Relaxed structures: Pnma YAlO3(001) on P2/c YTaO4(001)

2 cells of YAlO3(001) on 3 of YTaO4(001), with [100] along [010]; the film is strained by +4.1% and +2.3% in the plane and −2.1% along its normal. The learned potential PET-MAD placed the film on the substrate, for up to three pairs of terminations. DFT then relaxed up to 6 Å on each side of the interface, with the rest of the substrate held and the rest of the film rigid, and the same atoms of each slab alone.

The interface (28 Al, 168 O, 21 Ta and 49 Y atoms), relaxed in r2SCAN+rVV10:
266
Lattice="0 5.4317 0 -15.3247 0 0 0 0 50.4" pbc="T T F"
O -15.123 2.719 7.398
O -10.015 2.719 7.398
O -4.907 2.719 7.398
O -12.018 0.319 7.569
O -6.91 0.319 7.569
O -1.802 0.319 7.569
Ta -10.916 1.507 8.446
Ta -5.808 1.507 8.446
Ta -0.699 1.507 8.446
Y -13.495 4.14 8.488
Y -8.387 4.14 8.488
Y -3.278 4.14 8.488
O -14.704 0.375 9.197
O -9.596 0.375 9.197
O -4.487 0.375 9.197
O -12.231 2.471 9.537
O -7.123 2.471 9.537
O -2.015 2.471 9.537
O -14.879 2.992 10.008
O -9.77 2.992 10.008
O -4.662 2.992 10.008
O -12.284 5.033 10.262
O -7.175 5.033 10.262
O -2.067 5.033 10.262
Y -13.68 1.291 11.088
Y -8.571 1.291 11.088
Y -3.463 1.291 11.088
Ta -11.111 3.819 11.099
Ta -6.002 3.819 11.099
Ta -0.894 3.819 11.099
O -15.076 5.043 11.906
O -9.968 5.043 11.906
O -4.86 5.043 11.906
O -12.457 3.033 12.313
O -7.348 3.033 12.313
O -2.24 3.033 12.313
O -15.19 2.419 12.524
O -10.082 2.419 12.524
O -4.973 2.419 12.524
O -12.599 0.444 12.941
O -7.491 0.444 12.941
O -2.383 0.444 12.941
Ta -11.417 1.658 13.733
Ta -6.309 1.658 13.733
Ta -1.201 1.658 13.733
Y -13.971 4.16 13.733
Y -8.863 4.16 13.733
Y -3.755 4.16 13.733
O -10.236 0.444 14.526
O -5.127 0.444 14.526
O -0.019 0.444 14.526
O -12.748 2.378 15.008
O -7.64 2.378 15.008
O -2.532 2.378 15.008
O -10.387 3.053 15.088
O -5.279 3.053 15.088
O -0.17 3.053 15.088
O -12.9 4.988 15.57
O -7.791 4.988 15.57
O -2.683 4.988 15.57
Y -14.272 1.271 16.363
Y -9.164 1.271 16.363
Y -4.056 1.271 16.363
Ta -11.718 3.774 16.363
Ta -6.61 3.774 16.363
Ta -1.502 3.774 16.363
O -10.536 4.988 17.155
O -5.428 4.988 17.155
O -0.32 4.988 17.155
O -13.049 3.053 17.637
O -7.941 3.053 17.637
O -2.833 3.053 17.637
O -10.687 2.378 17.717
O -5.579 2.378 17.717
O -0.471 2.378 17.717
O -13.2 0.444 18.199
O -8.092 0.444 18.199
O -2.984 0.444 18.199
Ta -12.019 1.658 18.992
Ta -6.91 1.658 18.992
Ta -1.802 1.658 18.992
Y -14.573 4.16 18.992
Y -9.465 4.16 18.992
Y -4.356 4.16 18.992
O -10.837 0.444 19.784
O -5.729 0.444 19.784
O -0.621 0.444 19.784
O -8.312 2.367 20.201
O -3.137 2.309 20.291
O -13.318 2.4 20.285
O -10.972 3.116 20.304
O -5.934 3.1 20.314
O -0.797 3.035 20.376
O -3.259 4.881 20.728
O -13.437 5.047 20.805
O -8.366 4.981 20.936
Y -4.595 1.081 21.586
Y -14.931 1.264 21.596
Y -9.733 1.262 21.635
Ta -12.219 3.878 21.578
Ta -7.299 3.6 21.656
Ta -2.14 3.726 21.734
O -0.694 4.84 22.312
O -6.566 1.778 22.465
O -11.043 5.005 22.532
O -11.344 2.398 22.812
O -3.581 2.666 22.824
O -8.717 2.972 22.774
O -13.672 3.184 22.873
O -6.254 4.63 22.898
O -1.221 2.31 23.038
O -3.054 5.112 23.139
O -13.634 0.459 23.485
Ta -2.609 1.264 24.131
Ta -12.773 1.964 24.097
Ta -6.792 0.931 24.178
O -4.79 0.877 24.248
O -8.633 0.431 24.335
Y -9.956 3.918 24.296
Y -15.181 4.275 24.34
Y -4.645 3.988 24.486
O -1.033 0.663 24.925
O -6.557 2.44 25.307
O -11.321 2.287 25.417
O -13.984 2.518 25.446
O -3.252 2.457 25.511
O -6.47 5.079 25.77
O -10.984 4.977 26.003
O -3.284 5.08 25.962
O -14.145 5.069 26.16
O -8.846 3.566 26.369
O -0.952 3.619 26.543
Y -4.826 1.102 26.803
Al -6.922 3.468 26.846
Y -8.869 0.394 26.897
Al -2.807 3.53 26.941
Y -12.541 0.879 27.01
Al -10.795 3.432 27.044
Y -0.959 0.428 27.103
Al -14.371 3.476 27.086
O -4.983 3.325 27.307
O -12.562 3.247 27.584
O -7.25 1.849 27.876
O -14.78 1.841 28.024
O -10.316 1.809 27.954
O -2.619 1.882 27.977
O -7.267 4.598 28.329
O -10.293 4.553 28.497
O -2.601 4.574 28.476
O -14.799 4.545 28.603
O -4.914 0.597 28.986
O -12.545 0.585 29.176
Al -6.846 0.734 29.406
Y -8.716 3.13 29.379
Y -1.065 3.124 29.409
Al -14.479 0.733 29.55
Al -10.61 0.724 29.522
Al -2.988 0.745 29.477
Y -4.901 3.763 29.511
Y -12.565 3.778 29.705
O -8.732 0.88 29.923
O -1.068 0.881 29.929
O -10.979 2.338 30.525
O -6.47 2.346 30.464
O -3.355 2.34 30.51
O -14.129 2.332 30.55
O -6.463 5.045 30.932
O -10.976 5.058 31.029
O -3.35 5.062 30.98
O -14.134 5.071 31.058
O -8.727 3.583 31.59
O -1.065 3.583 31.59
Y -12.564 1.051 31.922
Y -4.902 1.051 31.922
Al -14.478 3.447 32.019
Al -10.647 3.448 32.021
Al -6.815 3.447 32.019
Al -2.985 3.448 32.021
Y -8.73 0.411 32.12
Y -1.067 0.411 32.12
O -12.566 3.313 32.451
O -4.903 3.313 32.451
O -14.834 1.842 33.05
O -7.172 1.842 33.05
O -10.289 1.847 33.053
O -2.627 1.847 33.053
O -14.833 4.556 33.521
O -10.291 4.563 33.518
O -7.171 4.556 33.521
O -2.628 4.563 33.518
O -12.566 0.599 34.119
O -4.904 0.599 34.119
Y -8.728 3.127 34.451
Y -1.066 3.127 34.451
Al -14.479 0.73 34.551
Al -10.647 0.732 34.551
Al -6.816 0.73 34.551
Al -2.985 0.732 34.551
Y -12.563 3.767 34.647
Y -4.9 3.767 34.647
O -8.727 0.865 34.98
O -1.064 0.865 34.98
O -14.123 2.337 35.577
O -11.002 2.331 35.582
O -6.461 2.337 35.577
O -3.34 2.331 35.582
O -11.004 5.047 36.047
O -3.342 5.047 36.047
O -14.122 5.052 36.051
O -6.46 5.052 36.051
O -8.727 3.583 36.649
O -1.065 3.583 36.649
Y -12.564 1.051 36.981
Y -4.902 1.051 36.981
Al -14.478 3.447 37.078
Al -10.647 3.448 37.08
Al -6.815 3.447 37.078
Al -2.985 3.448 37.08
Y -8.73 0.411 37.179
Y -1.067 0.411 37.179
O -12.566 3.313 37.509
O -4.903 3.313 37.509
O -14.845 1.827 38.068
O -10.278 1.828 38.069
O -7.183 1.827 38.068
O -2.616 1.828 38.069
O -14.841 4.571 38.587
O -10.284 4.572 38.584
O -7.179 4.571 38.587
O -2.622 4.572 38.584
O -12.563 0.581 39.197
O -4.901 0.581 39.197
Y -8.731 3.145 39.503
Y -1.069 3.145 39.503
Al -14.482 0.731 39.612
Al -10.642 0.732 39.61
Al -6.82 0.731 39.612
Al -2.98 0.732 39.61
Y -12.564 3.796 39.744
Y -4.902 3.796 39.744
O -8.731 0.902 40.048
O -1.069 0.902 40.048
O -14.187 2.365 40.493
O -10.94 2.364 40.492
O -6.525 2.365 40.493
O -3.278 2.364 40.492
O -14.175 5.053 41.193
O -10.953 5.053 41.189
O -6.513 5.053 41.193
O -3.29 5.053 41.189
O -8.733 3.7 41.892
O -1.071 3.7 41.892
Al -14.447 3.32 42.024
Al -10.675 3.32 42.022
Al -6.785 3.32 42.024
Al -3.013 3.32 42.022
Y -8.731 0.675 42.244
Y -1.068 0.675 42.244
Y -12.561 1.09 42.18
Y -4.899 1.09 42.18
O -12.562 3.36 42.344
O -4.9 3.36 42.344
O -14.636 1.779 42.994
O -10.487 1.779 42.992
O -6.973 1.779 42.994
O -2.825 1.779 42.992

The strained slab of Pnma YAlO3(001) alone (28 Al, 84 O and 28 Y atoms), relaxed in r2SCAN+rVV10:
140
Lattice="0 5.4317 0 -15.3247 0 0 0 0 30.24" pbc="T T F"
O -14.31 5.101 6.684
O -10.802 5.101 6.684
O -6.648 5.101 6.684
O -3.139 5.101 6.684
O -8.725 3.534 7.331
O -1.063 3.534 7.331
Y -12.556 0.785 7.424
Y -4.893 0.786 7.424
Y -8.725 0.365 7.488
Y -1.062 0.365 7.488
Al -14.498 3.574 7.656
Al -10.614 3.574 7.656
Al -6.835 3.574 7.656
Al -2.952 3.574 7.656
O -12.556 3.191 7.788
O -4.894 3.19 7.788
O -14.777 1.834 8.47
O -10.335 1.835 8.471
O -7.115 1.834 8.47
O -2.673 1.835 8.471
O -14.76 4.52 9.185
O -10.352 4.52 9.185
O -7.098 4.52 9.184
O -2.689 4.52 9.185
O -12.556 0.558 9.616
O -4.894 0.558 9.616
Y -8.725 3.088 9.934
Y -1.062 3.088 9.934
Al -14.466 0.725 10.06
Al -10.646 0.725 10.06
Al -6.804 0.725 10.059
Al -2.984 0.725 10.06
Y -12.556 3.75 10.176
Y -4.893 3.75 10.176
O -8.725 0.872 10.462
O -1.063 0.872 10.462
O -14.114 2.318 11.074
O -10.998 2.318 11.077
O -6.452 2.318 11.074
O -3.335 2.318 11.077
O -14.102 5.06 11.596
O -11.011 5.059 11.596
O -6.44 5.06 11.596
O -3.349 5.059 11.596
O -8.721 3.575 12.161
O -1.059 3.575 12.161
Y -12.558 1.043 12.493
Y -4.896 1.043 12.493
Al -14.472 3.439 12.59
Al -10.641 3.44 12.592
Al -6.809 3.439 12.59
Al -2.979 3.44 12.592
Y -8.724 0.404 12.691
Y -1.061 0.404 12.691
O -12.56 3.305 13.022
O -4.897 3.305 13.022
O -14.828 1.834 13.621
O -10.283 1.84 13.624
O -7.166 1.834 13.621
O -2.621 1.84 13.624
O -14.827 4.549 14.092
O -7.165 4.549 14.092
O -10.285 4.556 14.089
O -2.622 4.556 14.089
O -12.56 0.592 14.69
O -4.898 0.592 14.69
Y -8.722 3.12 15.022
Y -1.06 3.12 15.022
Al -14.473 0.723 15.122
Al -10.641 0.725 15.122
Al -6.81 0.723 15.122
Al -2.979 0.725 15.122
Y -12.557 3.76 15.218
Y -4.894 3.76 15.218
O -8.721 0.858 15.551
O -1.058 0.858 15.551
O -14.117 2.33 16.148
O -6.455 2.33 16.148
O -10.996 2.323 16.153
O -3.334 2.323 16.153
O -14.116 5.045 16.622
O -10.998 5.039 16.618
O -6.454 5.045 16.622
O -3.336 5.039 16.618
O -8.721 3.575 17.22
O -1.059 3.575 17.22
Y -12.558 1.043 17.552
Y -4.896 1.043 17.552
Al -14.472 3.439 17.649
Al -6.809 3.439 17.649
Y -8.724 0.404 17.75
Y -1.061 0.404 17.75
Al -10.641 3.44 17.651
Al -2.979 3.44 17.651
O -12.56 3.305 18.08
O -4.897 3.305 18.08
O -14.839 1.819 18.639
O -10.272 1.821 18.64
O -7.177 1.819 18.639
O -2.61 1.821 18.64
O -14.836 4.563 19.158
O -10.278 4.564 19.155
O -7.173 4.563 19.158
O -2.616 4.564 19.155
O -12.557 0.573 19.768
O -4.895 0.573 19.768
Y -8.725 3.138 20.074
Y -1.063 3.138 20.074
Al -14.476 0.724 20.183
Al -10.636 0.724 20.181
Al -6.814 0.724 20.183
Al -2.974 0.724 20.181
Y -12.558 3.789 20.315
Y -4.896 3.789 20.315
O -8.725 0.894 20.619
O -1.063 0.894 20.619
O -14.181 2.357 21.064
O -10.934 2.356 21.063
O -6.519 2.357 21.064
O -3.272 2.356 21.063
O -14.169 5.045 21.764
O -10.947 5.045 21.76
O -6.507 5.045 21.764
O -3.284 5.045 21.76
O -8.727 3.693 22.463
O -1.065 3.693 22.463
Al -14.441 3.312 22.595
Al -10.669 3.312 22.593
Al -6.779 3.312 22.595
Al -3.007 3.312 22.593
Y -8.725 0.668 22.815
Y -1.062 0.668 22.815
Y -12.555 1.082 22.75
Y -4.893 1.082 22.75
O -12.556 3.353 22.915
O -4.894 3.353 22.915
O -14.63 1.772 23.565
O -10.481 1.771 23.563
O -6.967 1.772 23.565
O -2.819 1.771 23.563

The interface (28 Al, 168 O, 21 Ta and 49 Y atoms), relaxed in r2SCAN+rVV10:
266
Lattice="0 5.4317 0 -15.3247 0 0 0 0 50.4" pbc="T T F"
O -15.123 2.719 7.275
O -10.015 2.719 7.275
O -4.907 2.719 7.275
O -12.018 0.319 7.446
O -6.91 0.319 7.446
O -1.802 0.319 7.446
Ta -10.916 1.507 8.322
Ta -5.808 1.507 8.322
Ta -0.699 1.507 8.322
Y -13.495 4.14 8.364
Y -8.387 4.14 8.364
Y -3.278 4.14 8.364
O -14.704 0.375 9.074
O -9.596 0.375 9.074
O -4.487 0.375 9.074
O -12.231 2.471 9.414
O -7.123 2.471 9.414
O -2.015 2.471 9.414
O -14.879 2.992 9.885
O -9.77 2.992 9.885
O -4.662 2.992 9.885
O -12.284 5.033 10.139
O -7.175 5.033 10.139
O -2.067 5.033 10.139
Y -13.68 1.291 10.965
Y -8.571 1.291 10.965
Y -3.463 1.291 10.965
Ta -11.111 3.819 10.976
Ta -6.002 3.819 10.976
Ta -0.894 3.819 10.976
O -15.076 5.043 11.783
O -9.968 5.043 11.783
O -4.86 5.043 11.783
O -12.457 3.033 12.19
O -7.348 3.033 12.19
O -2.24 3.033 12.19
O -15.19 2.419 12.401
O -10.082 2.419 12.401
O -4.973 2.419 12.401
O -12.599 0.444 12.817
O -7.491 0.444 12.817
O -2.383 0.444 12.817
Ta -11.417 1.658 13.61
Ta -6.309 1.658 13.61
Ta -1.201 1.658 13.61
Y -13.971 4.16 13.61
Y -8.863 4.16 13.61
Y -3.755 4.16 13.61
O -10.236 0.444 14.403
O -5.127 0.444 14.403
O -0.019 0.444 14.403
O -12.748 2.378 14.885
O -7.64 2.378 14.885
O -2.532 2.378 14.885
O -10.387 3.053 14.964
O -5.279 3.053 14.964
O -0.17 3.053 14.964
O -12.9 4.988 15.447
O -7.791 4.988 15.447
O -2.683 4.988 15.447
Y -14.272 1.271 16.239
Y -9.164 1.271 16.239
Y -4.056 1.271 16.239
Ta -11.718 3.774 16.239
Ta -6.61 3.774 16.239
Ta -1.502 3.774 16.239
O -10.536 4.988 17.032
O -5.428 4.988 17.032
O -0.32 4.988 17.032
O -13.049 3.053 17.514
O -7.941 3.053 17.514
O -2.833 3.053 17.514
O -10.687 2.378 17.593
O -5.579 2.378 17.593
O -0.471 2.378 17.593
O -13.2 0.444 18.076
O -8.092 0.444 18.076
O -2.984 0.444 18.076
Ta -12.019 1.658 18.868
Ta -6.91 1.658 18.868
Ta -1.802 1.658 18.868
Y -14.573 4.16 18.868
Y -9.465 4.16 18.868
Y -4.356 4.16 18.868
O -10.837 0.444 19.661
O -5.729 0.444 19.661
O -0.621 0.444 19.661
O -13.363 2.375 20.083
O -8.232 2.399 20.138
O -3.137 2.428 20.098
O -5.869 3.057 20.223
O -10.978 3.046 20.324
O -0.784 3.072 20.356
O -3.188 5.032 20.472
O -13.439 4.938 20.662
O -8.404 4.997 20.738
Y -14.848 1.182 21.457
Y -4.599 1.342 21.468
Ta -12.356 3.701 21.516
Ta -7.159 3.801 21.519
Ta -2.237 3.869 21.546
Y -9.644 1.277 21.565
O -5.976 5.087 22.212
O -11.301 4.981 22.525
O -13.584 2.707 22.585
O -3.448 2.971 22.64
O -8.565 3.103 22.717
O -0.836 4.641 22.73
O -3.076 0.13 22.779
O -6.163 2.524 22.873
O -11.234 2.237 23.035
O -0.901 1.919 23.079
O -13.842 0.109 23.208
O -8.551 0.656 23.454
Y -4.749 4.4 23.932
Ta -12.343 0.894 23.991
Ta -1.68 0.501 24.113
Y -10.045 3.9 24.202
Ta -7.441 1.875 24.314
Y -14.779 3.367 24.254
O -6.141 0.63 24.87
O -10.86 0.306 24.992
O -3.277 0.363 25.157
O -8.188 3.64 25.315
O -13.168 1.89 25.424
O -13.148 4.545 25.394
O -0.847 4.599 25.386
O -5.539 3.301 25.513
O -0.874 1.741 25.693
O -8.399 1.332 26.078
O -10.723 3.005 26.306
Y -14.565 0.304 26.729
Al -12.601 3.313 26.698
Y -6.949 5.221 26.744
O -3.032 3.052 26.809
Al -1.176 3.234 26.856
Al -8.678 2.943 26.972
Y -10.63 0.761 27.069
Al -4.886 3.176 27.096
Y -2.963 0.802 27.198
O -14.581 3.344 27.212
O -6.904 3.177 27.592
O -12.247 4.744 27.892
O -9.129 4.653 27.875
O -4.697 4.815 27.862
O -1.389 4.794 27.94
O -12.336 2.01 28.225
O -4.642 1.96 28.417
O -1.326 2.037 28.43
O -9.218 1.973 28.465
O -14.496 0.532 28.986
O -6.907 0.493 29.02
Y -10.766 3.43 29.3
Y -2.95 3.461 29.326
Al -8.769 0.341 29.423
Al -12.626 0.399 29.389
Al -5.028 0.37 29.416
Al -1.044 0.414 29.447
Y -14.508 2.827 29.408
Y -6.892 2.724 29.642
O -10.711 0.25 29.816
O -3.023 0.269 29.8
O -12.959 4.213 30.427
O -5.278 4.198 30.437
O -0.761 4.213 30.441
O -8.449 4.2 30.459
O -12.946 1.514 30.88
O -5.295 1.469 30.942
O -0.756 1.486 30.941
O -8.442 1.462 30.955
O -10.688 2.96 31.514
O -3.026 2.96 31.514
Y -14.525 0.06 31.846
Y -6.863 0.06 31.846
Al -12.608 3.095 31.944
Al -8.776 3.096 31.943
Al -4.946 3.095 31.944
Al -1.114 3.096 31.943
Y -10.691 0.699 32.044
Y -3.028 0.699 32.044
O -14.527 3.23 32.374
O -6.864 3.23 32.374
O -12.25 4.695 32.977
O -9.133 4.701 32.973
O -4.588 4.695 32.977
O -1.47 4.701 32.973
O -12.251 1.979 33.442
O -9.132 1.986 33.444
O -4.589 1.979 33.442
O -1.47 1.986 33.444
O -14.527 0.511 34.043
O -6.864 0.511 34.043
Y -10.689 3.415 34.375
Y -3.027 3.415 34.375
Al -12.608 0.379 34.474
Al -8.777 0.381 34.475
Al -4.946 0.379 34.474
Al -1.115 0.381 34.475
Y -14.524 2.775 34.571
Y -6.861 2.775 34.571
O -10.688 0.245 34.904
O -3.025 0.245 34.904
O -12.963 4.212 35.506
O -8.421 4.205 35.501
O -5.301 4.212 35.506
O -0.759 4.205 35.501
O -12.965 1.496 35.97
O -8.421 1.49 35.974
O -5.303 1.496 35.97
O -0.758 1.49 35.974
O -10.688 2.96 36.572
O -3.026 2.96 36.572
Y -14.525 0.06 36.904
Y -6.863 0.06 36.904
Al -12.608 3.095 37.003
Al -8.776 3.096 37.002
Al -4.946 3.095 37.003
Al -1.114 3.096 37.002
Y -10.691 0.699 37.102
Y -3.028 0.699 37.102
O -14.527 3.23 37.433
O -6.864 3.23 37.433
O -12.258 4.698 38.043
O -9.154 4.686 38.023
O -4.595 4.698 38.043
O -1.492 4.686 38.023
O -12.22 1.969 38.473
O -4.558 1.969 38.473
O -9.139 1.99 38.585
O -1.476 1.99 38.585
O -14.604 0.529 39.046
O -6.942 0.529 39.046
Al -8.759 0.328 39.493
Al -1.097 0.328 39.493
Al -12.65 0.37 39.514
Al -4.988 0.37 39.514
Y -14.501 2.84 39.611
Y -6.839 2.84 39.611
Y -10.735 3.38 39.591
Y -3.072 3.38 39.591
O -10.624 0.244 40.05
O -2.961 0.244 40.05
O -8.408 4.204 40.554
O -0.746 4.204 40.554
O -12.939 4.312 40.593
O -5.276 4.312 40.593
O -13.145 1.551 40.8
O -5.483 1.551 40.8
O -8.404 1.567 41.45
O -0.742 1.567 41.45
O -10.841 2.919 41.868
O -3.178 2.919 41.868
Al -8.417 3.269 42.136
Al -0.754 3.269 42.136
Y -14.264 0.084 42.206
Y -6.601 0.084 42.206
Al -12.612 2.57 42.154
Al -4.95 2.57 42.154
Y -10.371 0.502 42.251
Y -2.709 0.502 42.251
O -14.246 3.255 42.576
O -6.584 3.255 42.576
O -12.399 1.002 43.112
O -4.737 1.002 43.112
O -8.779 4.698 43.107
O -1.117 4.698 43.107

The strained slab of Pnma YAlO3(001) alone (28 Al, 84 O and 28 Y atoms), relaxed in r2SCAN+rVV10:
140
Lattice="0 5.4317 0 -15.3247 0 0 0 0 30.72" pbc="T T F"
O -8.828 1.467 6.703
O -5.117 5.285 6.739
O -1.132 1.493 6.78
O -12.911 5.088 6.757
O -11.114 2.826 7.184
O -3.238 3.014 7.337
Y -7.225 0.222 7.545
Y -14.857 0.31 7.638
Y -11.021 0.575 7.589
Al -9.317 2.853 7.638
Y -3.258 0.769 7.677
Al -12.709 3.515 7.731
Al -4.883 3.731 7.651
Al -1.315 2.951 7.787
O -14.533 3.192 7.98
O -6.611 3.315 7.961
O -9.223 4.545 8.216
O -1.455 4.667 8.534
O -12.13 4.58 9.042
O -4.396 4.674 9.059
O -12.385 1.863 9.197
O -9.259 1.961 9.249
O -4.593 1.883 9.314
O -1.456 1.981 9.331
O -7.016 0.541 9.737
O -14.586 0.475 9.844
Y -6.788 2.831 10.171
Y -3.058 3.351 10.228
Al -12.619 0.367 10.315
Al -1.145 0.378 10.34
Y -14.526 2.765 10.335
Y -10.755 3.333 10.258
Al -4.868 0.394 10.359
Al -8.829 0.469 10.37
O -10.657 0.223 10.768
O -2.955 0.22 10.822
O -8.451 4.2 11.223
O -0.769 4.182 11.29
O -13.01 4.2 11.376
O -5.357 4.22 11.363
O -12.97 1.487 11.794
O -8.447 1.507 11.827
O -5.326 1.476 11.811
O -0.74 1.492 11.821
O -10.711 2.953 12.417
O -3.048 2.953 12.417
Y -14.547 0.053 12.749
Y -6.885 0.053 12.749
Al -12.631 3.088 12.848
Al -8.799 3.089 12.846
Al -4.968 3.088 12.848
Al -1.136 3.089 12.846
Y -10.713 0.693 12.947
Y -3.051 0.693 12.947
O -14.549 3.223 13.277
O -6.887 3.223 13.277
O -12.273 4.688 13.88
O -9.155 4.694 13.877
O -4.611 4.688 13.88
O -1.493 4.694 13.877
O -12.274 1.973 14.345
O -9.154 1.98 14.347
O -4.612 1.973 14.345
O -1.492 1.98 14.347
O -14.549 0.505 14.946
O -6.887 0.505 14.946
Y -10.711 3.408 15.278
Y -3.049 3.408 15.278
Al -12.631 0.372 15.377
Al -8.8 0.374 15.378
Al -4.968 0.372 15.377
Al -1.137 0.374 15.378
Y -14.546 2.769 15.474
Y -6.884 2.769 15.474
O -10.71 0.239 15.807
O -3.048 0.239 15.807
O -12.986 4.205 16.409
O -8.444 4.198 16.404
O -5.324 4.205 16.409
O -0.782 4.198 16.404
O -12.987 1.489 16.874
O -8.443 1.484 16.877
O -5.325 1.489 16.874
O -0.781 1.484 16.877
O -10.711 2.953 17.476
O -3.048 2.953 17.476
Y -14.547 0.053 17.808
Y -6.885 0.053 17.808
Al -12.631 3.088 17.906
Al -8.799 3.089 17.905
Al -4.968 3.088 17.906
Al -1.136 3.089 17.905
Y -10.713 0.693 18.006
Y -3.051 0.693 18.006
O -14.549 3.223 18.336
O -6.887 3.223 18.336
O -12.28 4.691 18.946
O -9.177 4.679 18.927
O -4.618 4.691 18.946
O -1.514 4.679 18.927
O -12.243 1.962 19.376
O -4.58 1.962 19.376
O -9.161 1.983 19.488
O -1.499 1.983 19.488
O -14.627 0.523 19.949
O -6.965 0.523 19.949
Al -8.782 0.321 20.396
Al -1.12 0.321 20.396
Al -12.673 0.363 20.418
Al -5.011 0.363 20.418
Y -14.524 2.833 20.514
Y -6.861 2.833 20.514
Y -10.757 3.373 20.494
Y -3.095 3.373 20.494
O -10.646 0.237 20.953
O -2.984 0.237 20.953
O -8.431 4.197 21.457
O -0.769 4.197 21.457
O -12.961 4.306 21.496
O -5.299 4.306 21.496
O -13.168 1.544 21.703
O -5.505 1.544 21.703
O -8.427 1.56 22.353
O -0.764 1.56 22.353
O -10.863 2.913 22.771
O -3.201 2.913 22.771
Al -8.439 3.263 23.039
Al -0.777 3.263 23.039
Y -14.286 0.077 23.109
Y -6.624 0.077 23.109
Al -12.634 2.564 23.057
Al -4.972 2.564 23.057
Y -10.394 0.495 23.154
Y -2.731 0.495 23.154
O -14.268 3.248 23.479
O -6.606 3.248 23.479
O -12.421 0.995 24.015
O -4.759 0.995 24.015
O -8.802 4.691 24.01
O -1.139 4.691 24.01
